Relaxed surfaces of Y9Te8Bi2 (R-3m)

Miller indices refer to the conventional cell with roughly a = 4.4 Å, c = 106.5 Å. A slab's termination, or an adsorbate's site, needn't be the most stable one. Unless it was free, the lattice is the bulk crystal's, which may come from another functional.

A (0001) slab (2 Bi, 8 Te and 9 Y atoms), relaxed in r2SCAN+rVV10:
19
Lattice="4.3712 0 0 -2.1856 3.7856 0 0 0 47.4092" pbc="T T F"
Te 0 0 7.649
Y 0 2.524 9.222
Te 2.186 1.262 11.198
Y 0 0 13.029
Te 0 2.524 14.759
Y 2.186 1.262 16.533
Bi 0 0 18.345
Y 0 2.524 20.144
Te 2.186 1.262 21.936
Y 0 0 23.705
Te 0 2.524 25.473
Y 2.186 1.262 27.266
Bi 0 0 29.064
Y 0 2.524 30.876
Te 2.186 1.262 32.65
Y 0 0 34.38
Te 0 2.524 36.211
Y 2.186 1.262 38.187
Te 0 0 39.76
